Relaxed point defects in Hf4C8Sc6Sb (P2/m)

Each is one defect in a periodic cell, named by the atoms that it adds and removes. Nearby atoms may have rearranged, and its site needn't be the most stable one. Unless it was free, the lattice is the bulk crystal's, which may come from another functional.

One interstitial He atom (C32HeHf16Sb4Sc24), relaxed in r2SCAN with the lattice free:
77
Lattice="-3.8176 0 -15.2646 9.5735 6.6451 15.2768 9.5735 -6.6451 15.2768" pbc="T T T"
Sc 1.924 -3.304 -5.165
Sc 1.924 0.02 -5.168
Sc 1.917 3.341 -5.167
C 2.943 -1.642 -4.106
C 0.002 0.021 -4.118
C 2.947 1.681 -4.114
Hf 3.869 -3.304 -2.651
Sc 0.996 -1.642 -2.654
Hf 3.87 0.018 -2.652
Sc 0.994 1.68 -2.656
Hf 3.871 3.341 -2.655
C 4.81 -4.965 -1.342
C 4.81 -1.642 -1.342
C 1.972 0.019 -1.339
C 4.81 1.68 -1.343
C 4.81 5.002 -1.343
Hf 2.907 -1.643 -0.007
Hf 0.029 0.019 -0.014
Hf 2.907 1.68 -0.009
C 3.841 -3.304 1.324
C 3.842 0.018 1.321
C 3.842 3.341 1.32
Sc 4.819 -1.642 2.639
Hf 1.945 0.019 2.635
Sc 4.817 1.68 2.637
C 5.816 -3.304 4.101
C 2.868 -1.643 4.1
C 5.81 0.014 4.099
C 2.872 1.679 4.09
C 5.811 3.341 4.106
Sc 6.699 -4.964 5.167
Sc 6.699 -1.643 5.167
Sc 3.892 0.018 5.152
Sc 6.685 1.671 5.162
Sc 6.685 5.011 5.162
He 7.688 3.341 6.84
Sb 4.856 -1.641 7.627
Sb 4.781 1.679 7.625
Sc 8.688 -4.965 10.091
Sc 8.688 -1.643 10.091
Sc 11.497 0.017 10.109
Sc 8.7 1.677 10.092
Sc 8.7 5.005 10.092
C 9.572 -3.304 11.158
C 12.52 -1.644 11.162
C 9.575 0.017 11.158
C 12.516 1.679 11.171
C 9.575 3.341 11.158
Sc 10.568 -1.643 12.621
Hf 13.444 0.019 12.625
Sc 10.569 1.679 12.623
C 11.546 -3.304 13.936
C 11.546 0.018 13.937
C 11.545 3.341 13.939
Hf 9.603 -3.304 15.262
Hf 12.481 -1.643 15.267
Hf 9.602 0.018 15.262
Hf 12.48 1.68 15.27
Hf 9.603 3.341 15.262
C 10.578 -4.965 16.602
C 10.578 -1.643 16.602
C 13.415 0.019 16.598
C 10.578 1.68 16.604
C 10.578 5.002 16.604
Hf 11.518 -3.304 17.91
Sc 14.391 -1.642 17.914
Hf 11.518 0.018 17.912
Sc 14.393 1.68 17.915
Hf 11.517 3.341 17.916
C 12.446 -1.642 19.366
C 15.384 0.023 19.376
C 12.441 1.68 19.377
Sc 13.463 -3.304 20.426
Sc 13.466 0.019 20.429
Sc 13.476 3.341 20.425
Sb 14.355 -1.642 22.902
Sb 14.429 1.678 22.904
